Relaxed surfaces of Bi2MoO6 (Pca21)

Miller indices refer to the conventional cell with roughly a = 5.5 Å, b = 16.2 Å, c = 5.5 Å. A slab's termination, or an adsorbate's site, needn't be the most stable one. Unless it was free, the lattice is the bulk crystal's, which may come from another functional.

A (140) slab (32 Bi, 16 Mo and 96 O atoms), relaxed in r2SCAN:
144
Lattice="5.5504 0 0 0 27.5165 0 0 0 30.0572" pbc="T T F"
O 2.906 19.642 7.171
O 4.277 21.919 8.182
Mo 3.023 20.684 8.496
O 1.644 21.882 8.699
O 2.164 4.408 8.785
O 4.874 17.513 8.87
Bi 2.675 24.154 8.991
Bi 5.496 10.521 9.064
O 4.205 12.231 9.281
O 1.366 26.088 9.295
O 1.287 12.158 9.397
O 4.02 25.925 9.428
O 1.295 19.353 9.677
Bi 2.855 0.145 9.757
Bi 0.161 13.966 9.875
O 3.826 20.04 10.018
O 4.323 5.556 10.105
Mo 3.06 4.332 10.226
Mo 0.317 17.96 10.167
Bi 0.015 21.808 10.322
O 3.872 2.728 10.459
O 4.017 9.835 10.508
O 1.427 16.576 10.538
O 3.986 23.486 10.623
O 1.28 23.765 10.63
Bi 2.689 8.12 10.735
O 1.232 9.806 10.737
O 1.155 2.516 10.752
O 4.87 0.455 10.941
O 2.144 14.12 10.858
Bi 0.059 25.668 10.919
Bi 2.88 11.96 10.954
O 4.222 15.978 11.026
O 2.132 4.977 11.689
O 5 13.036 11.677
O 2.161 27.009 11.692
Mo 5.443 1.999 11.787
O 5.119 18.508 11.773
Mo 2.795 15.63 11.922
Bi 3.057 19.522 12.249
O 1.391 21.515 12.322
Bi 0.027 5.774 12.443
O 3.957 7.895 12.432
O 1.271 7.793 12.465
O 4.142 21.448 12.498
Bi 2.833 23.181 12.545
O 4.944 3.56 12.706
Bi 0.087 9.576 12.766
O 2.488 17.101 12.906
O 0.806 15.001 13.002
O 0.852 1.299 13.169
O 3.658 1.264 13.168
O 3.531 14.599 13.212
Mo 5.442 13.604 13.523
Mo 2.583 27.432 13.488
O 1.133 12.375 13.769
O 3.656 26.103 13.834
O 2.074 9.947 13.904
O 5.014 23.771 13.925
O 0.883 26.086 13.858
Bi 2.798 3.826 13.97
O 3.947 11.964 13.99
Bi 0.131 17.574 14.036
O 4.017 5.663 14.202
O 4.211 19.306 14.202
O 1.388 19.358 14.211
Bi 0.171 21.218 14.164
O 1.249 5.52 14.293
Bi 2.863 7.577 14.355
O 4.944 8.512 14.786
O 2.313 22.345 14.829
Mo 5.472 25.129 15.005
Mo 2.697 11.31 15.052
O 5.088 14.094 15.228
O 2.169 0.41 15.271
Bi 0.088 1.345 15.702
O 4.024 3.402 15.765
O 4.163 17.081 15.846
O 1.242 3.259 15.855
Bi 2.946 15.221 15.893
O 1.435 17.133 15.855
Bi 2.907 18.865 16.022
Bi 0.022 5.096 16.087
O 2.239 12.668 16.132
O 1.172 24.474 16.067
O 0.881 10.335 16.223
O 3.659 10.352 16.199
O 4.849 26.492 16.153
O 3.908 24.063 16.288
Mo 2.667 22.834 16.534
Mo 5.359 9.006 16.569
O 0.755 21.839 16.845
O 3.628 7.623 16.889
O 0.882 7.658 16.889
O 3.581 21.437 17.055
O 5.263 19.337 17.151
Bi 2.862 26.862 17.291
O 2.169 5.362 17.351
Bi 0.058 13.258 17.512
O 1.182 1.027 17.625
O 4.046 1.129 17.592
Bi 2.802 3.148 17.614
O 1.367 14.99 17.559
O 4.166 14.924 17.735
Bi 0.281 16.916 17.808
Mo 0.02 20.808 18.136
Mo 2.668 6.923 18.27
O 2.344 17.93 18.285
O 4.907 3.945 18.368
O 4.936 9.429 18.365
O 2.224 23.402 18.38
O 1.447 20.46 19.031
O 2.095 8.466 19.117
Bi 2.834 10.77 19.138
Bi 0.105 24.479 19.103
O 4.92 22.319 19.199
Bi 5.465 0.801 19.323
O 3.93 6.406 19.305
O 4.008 26.633 19.321
O 4.056 12.674 19.427
O 1.211 12.952 19.434
O 4.202 19.863 19.519
O 1.242 26.603 19.55
O 1.097 6.194 19.598
Bi 2.79 14.63 19.735
Mo 0.285 4.59 19.831
Mo 3.092 18.478 19.89
O 1.548 3.366 19.952
O 1.05 16.399 20.039
Bi 2.936 22.473 20.182
Bi 0.08 8.777 20.3
O 4.07 17.085 20.38
O 1.245 10.513 20.629
O 4.062 24.281 20.66
O 4.141 10.351 20.762
O 1.43 24.208 20.776
Bi 2.721 25.917 20.993
Bi 5.45 12.285 21.067
O 2.099 18.925 21.187
O 4.939 4.513 21.272
O 4.42 14.556 21.359
Mo 0.248 15.754 21.561
O 1.502 14.519 21.875
O 0.131 16.796 22.886

A (110) slab (16 Bi, 8 Mo and 48 O atoms), relaxed in r2SCAN with the first 26 atoms held:
72
Lattice="5.5504 0 0 0 17.2291 0 0 0 24.7467" pbc="T T F"
O 5.089 11.592 10.933
O 4.036 0.477 10.989
Mo 5.534 4.759 11.021
O 1.342 9.081 10.983
Mo 5.534 13.386 11.026
O 1.261 0.426 11.139
O 4.117 9.029 11.137
O 4.996 15.147 11.247
Bi 2.865 16.079 11.847
O 1.283 4.064 11.982
O 5.089 6.239 12.041
Bi 2.934 7.376 12.102
O 1.283 13.353 12.211
O 4.058 3.876 12.535
Bi 0.159 9.853 12.645
O 2.314 10.99 12.706
O 4.058 13.165 12.765
Bi 0.09 1.15 12.9
O 2.221 2.082 13.5
O 1.342 8.2 13.609
O 4.036 16.803 13.608
Mo 2.759 3.843 13.721
Mo 2.759 12.47 13.725
O 2.314 5.637 13.813
O 4.117 8.148 13.763
O 1.261 16.752 13.757
O 2.171 13.255 7.215
O 4.321 5.349 7.558
O 4.439 14.849 7.606
Bi 5.519 2.936 7.811
Bi 0.288 11.898 7.784
O 1.998 3.984 8.129
O 2.272 7.16 8.18
O 4.1 1.315 8.414
O 1.5 10.331 8.422
Mo 3.013 14.295 8.403
O 1.224 1.35 8.521
Mo 2.889 5.555 8.523
O 4.45 10.379 8.656
O 2.271 15.747 9.145
Bi 0.212 8.692 9.185
O 0.848 13.327 9.434
Bi 5.513 17.001 9.357
O 3.675 13.284 9.744
O 0.872 5.636 9.832
Bi 2.781 2.03 9.932
O 5.062 3.29 9.9
O 3.566 5.474 10.184
Bi 3.014 10.772 10.287
Bi 0.239 6.457 14.459
O 0.791 11.755 14.563
O 2.287 13.939 14.847
Bi 0.006 15.199 14.815
O 3.647 11.593 14.915
O 0.899 3.945 15.003
O 3.623 3.902 15.313
Bi 2.738 0.228 15.39
O 5.046 1.482 15.602
Bi 2.988 8.537 15.562
O 1.674 6.85 16.091
Mo 0.113 11.674 16.224
O 3.999 15.879 16.226
Mo 0.238 2.934 16.344
O 4.276 6.899 16.325
O 1.325 15.914 16.333
O 5.047 10.069 16.567
O 4.773 13.245 16.617
Bi 2.744 14.293 16.936
Bi 3.063 5.331 16.963
O 1.664 2.38 17.14
O 1.546 11.881 17.189
O 4.946 3.974 17.532

A (131) slab (32 Bi, 16 Mo and 96 O atoms), relaxed in r2SCAN with the first 55 atoms held:
144
Lattice="7.8418 0 0 3.8982 20.1126 0 0 0 27.2605" pbc="T T F"
O 3.805 14.632 11.265
O 9.501 19.101 11.44
O 3.631 9.606 11.844
O 7.543 8.674 11.936
Bi 4.06 5.623 11.955
Mo 5.822 9.026 12.046
Mo 1.958 9.059 12
Bi 6.067 15.657 11.988
Mo 7.828 19.126 12.008
Bi 2.104 2.435 12.073
Bi 7.799 5.516 12.103
Bi 4.11 12.467 12.105
Mo 3.85 19.093 12.054
Bi 5.842 2.329 12.221
Bi 9.788 15.54 12.15
Bi 7.832 12.35 12.267
O 5.571 19.309 12.353
O 3.801 0.794 12.511
O 5.853 10.815 12.522
O 3.876 3.53 12.718
O 7.685 3.454 12.801
O 9.69 13.477 12.849
O 5.884 13.552 12.762
O 7.161 0.465 12.967
O 9.139 10.443 13.037
O 2.078 7.769 13.191
O 11.25 17.829 13.205
O 5.38 8.333 13.61
O 7.948 18.404 13.608
O 5.758 5.726 13.651
O 7.81 15.784 13.687
O 1.276 5.397 14.107
O 3.254 15.412 14.203
O 1.919 2.373 14.3
O 3.927 12.398 14.346
O 5.728 2.318 14.398
O 7.733 12.339 14.445
O 5.587 16.808 14.621
O 7.559 7.313 15.025
Bi 7.989 3.33 15.135
O 3.629 6.381 15.117
Mo 1.909 6.733 15.227
Mo 5.887 6.766 15.18
Bi 9.995 13.364 15.168
Mo 3.915 16.833 15.188
Mo 7.779 16.8 15.235
Bi 6.032 0.142 15.254
Bi 3.886 3.223 15.283
Bi 8.039 10.174 15.285
Bi 5.875 13.247 15.331
Bi 1.929 0.036 15.402
Bi 3.918 10.057 15.447
O 9.499 17.016 15.533
O 1.94 8.522 15.702
O 3.786 18.613 15.692
O 4.165 1.272 7.384
O 5.623 11.195 7.363
O 9.17 10.049 7.817
O 11.06 20.052 7.944
O 2.025 6.817 8.013
O 3.982 16.859 8.053
O 5.808 6.855 8.159
O 7.836 16.902 8.23
O 1.764 1.036 8.438
Bi 8.209 7.869 8.715
O 9.914 13.017 8.737
O 7.721 2.998 8.758
Bi 10.207 17.924 8.796
Mo 7.939 1.195 8.92
Bi 5.949 4.826 8.909
Bi 1.911 4.717 8.972
Bi 4.098 7.79 8.962
Mo 9.787 11.216 8.985
Mo 5.912 11.334 9.035
Bi 3.907 14.743 9.025
Bi 7.973 14.861 8.955
Bi 6.099 17.826 9
Mo 3.994 1.289 9.074
O 3.638 10.769 9.077
O 7.592 11.891 9.125
O 7.832 5.78 9.545
O 5.669 1.448 9.637
O 9.849 15.789 9.644
O 3.826 5.699 9.666
O 5.864 15.721 9.705
O 3.314 2.804 9.833
O 5.957 9.746 9.948
O 5.188 12.772 9.903
O 7.39 19.85 9.946
O 1.767 8.037 10.46
O 3.855 18.108 10.491
O 0.193 0.687 10.635
O 9.294 10.697 10.64
O 5.111 7.606 11.027
O 5.866 4.676 11.103
O 7.131 17.641 11.096
O 1.766 4.608 11.188
O 7.867 14.688 11.152
O 3.769 1.112 16.013
O 7.84 1.202 16.005
O 5.768 11.129 16.059
O 9.827 11.223 16.069
O 6.009 5.49 16.343
O 5.169 8.108 16.334
O 7.08 18.235 16.286
O 7.354 15.541 16.355
O 1.905 3.464 16.789
O 1.43 6.112 16.824
O 3.948 13.506 16.834
O 3.976 16.198 16.827
O 5.163 3.05 17.234
O 7.148 13.06 17.3
O 5.885 0.165 17.466
O 7.857 10.156 17.523
O 1.891 0.083 17.598
O 3.88 10.101 17.638
O 9.536 14.332 17.83
Bi 3.985 0.952 18.245
O 7.578 4.01 18.161
O 3.648 4.925 18.298
Bi 5.965 10.963 18.283
Bi 10.1 17.56 18.332
Bi 7.803 0.766 18.365
Mo 1.953 4.362 18.436
Bi 8.141 7.474 18.442
Bi 4.431 7.682 18.425
Bi 9.781 10.784 18.405
Mo 7.841 14.364 18.418
Bi 6.391 17.759 18.39
Mo 5.836 4.269 18.456
Mo 3.905 14.41 18.477
O 5.643 14.775 18.617
O 5.914 6.117 18.899
O 7.873 16.233 18.858
O 1.886 8.752 19.037
O 3.769 18.863 19.024
O 7.953 18.99 18.986
O 5.976 8.916 19.067
O 3.199 15.911 19.336
O 1.262 5.809 19.4
O 2.05 3.032 19.511
O 3.675 13.083 19.537
O 5.542 3.412 19.893
O 7.906 13.504 19.877

A (111) slab (24 Bi, 12 Mo and 72 O atoms), relaxed in r2SCAN with the first 36 atoms held:
108
Lattice="7.8418 0 0 3.9133 16.7788 0 0 0 25.203" pbc="T T F"
Bi 8.054 6.704 11.141
Bi 6.032 15.104 11.102
O 5.773 1.968 11.315
Bi 3.933 6.657 11.335
O 1.986 7.957 11.337
O 3.912 10.373 11.348
Bi 9.771 15.061 11.28
O 7.804 16.361 11.284
O 5.792 7.921 11.447
O 11.614 16.322 11.389
O 9.531 11.674 11.823
O 1.291 1.837 11.861
O 7.574 3.957 11.985
O 7.198 10.224 11.966
O 7.73 13.751 12.13
O 1.955 5.333 12.153
Mo 5.902 3.51 12.336
Mo 7.859 11.913 12.339
O 3.644 3.13 12.423
Mo 1.924 3.497 12.391
Mo 3.881 11.899 12.395
O 5.601 12.212 12.589
O 3.248 13.619 12.677
O 5.241 5.184 12.771
O 7.871 7.489 13.241
O 5.848 15.89 13.187
O 9.657 15.876 13.298
O 3.835 7.472 13.355
Bi 0.162 0.314 13.597
Bi 6.097 8.695 13.636
Bi 3.901 0.271 13.774
Bi 9.819 8.648 13.83
O 6.022 2.768 13.927
O 3.438 11.166 13.939
O 1.481 3.449 14.101
O 7.978 11.851 14.093
O 7.883 12.337 6.907
O 1.922 3.73 7.102
Bi 5.737 16.033 7.422
Bi 4.023 7.566 7.48
Bi 7.774 7.637 7.473
Bi 9.835 15.897 7.46
O 3.829 14.243 7.639
O 3.867 0.108 7.714
O 7.758 0.322 7.687
O 6.017 5.907 7.716
O 9.833 8.563 7.738
O 5.874 8.731 7.72
O 4.931 3.033 8.002
O 2.799 11.524 8.244
O 5.542 11.855 8.192
O 3.509 5.528 8.548
Mo 7.665 12.958 8.472
Mo 5.901 4.334 8.632
Mo 1.965 4.564 8.581
Mo 4.043 12.694 8.564
O 7.531 3.682 8.689
O 9.081 14.058 8.726
O 6.382 14.285 8.674
O 8.715 6.025 8.759
O 9.772 16.724 9.424
O 1.851 0.017 9.462
O 3.953 8.327 9.459
O 7.781 8.393 9.512
Bi 3.96 1.148 9.648
Bi 9.89 9.553 9.706
O 7.707 11.79 9.821
Bi 7.772 1.188 9.861
Bi 5.876 9.576 9.892
O 2.133 3.512 10.014
O 5.469 4.577 10.349
O 4.021 12.991 10.327
Bi 4.172 5.743 14.887
Bi 9.97 14.153 14.885
O 1.916 1.01 15.148
O 5.892 7.071 15.18
Bi 5.905 13.944 15.225
O 7.8 15.301 15.246
O 3.848 15.513 15.175
Bi 7.936 5.495 15.311
O 1.974 6.879 15.319
O 7.821 9.383 15.283
O 4.995 0.836 15.802
O 3.697 3.089 15.871
O 3.087 9.215 15.862
O 5.515 10.49 15.881
O 3.961 12.81 16.037
O 5.99 4.341 16.084
O 7.489 1.879 16.213
Mo 2.03 2.543 16.212
Mo 5.806 2.541 16.334
Mo 3.849 10.993 16.313
Mo 7.849 10.959 16.311
O 9.565 11.411 16.283
O 7.073 12.606 16.494
O 1.207 4.128 16.61
O 5.777 15.143 17.019
O 4.136 6.742 17.112
O 7.761 6.684 17.121
Bi 6.06 7.905 17.138
O 9.904 15.134 17.052
Bi 2.282 7.768 17.229
Bi 8.021 16.184 17.184
Bi 3.975 16.28 17.159
O 2.165 1.71 17.716
O 7.65 10.195 17.842
O 5.472 2.339 17.983
O 3.834 10.746 17.99
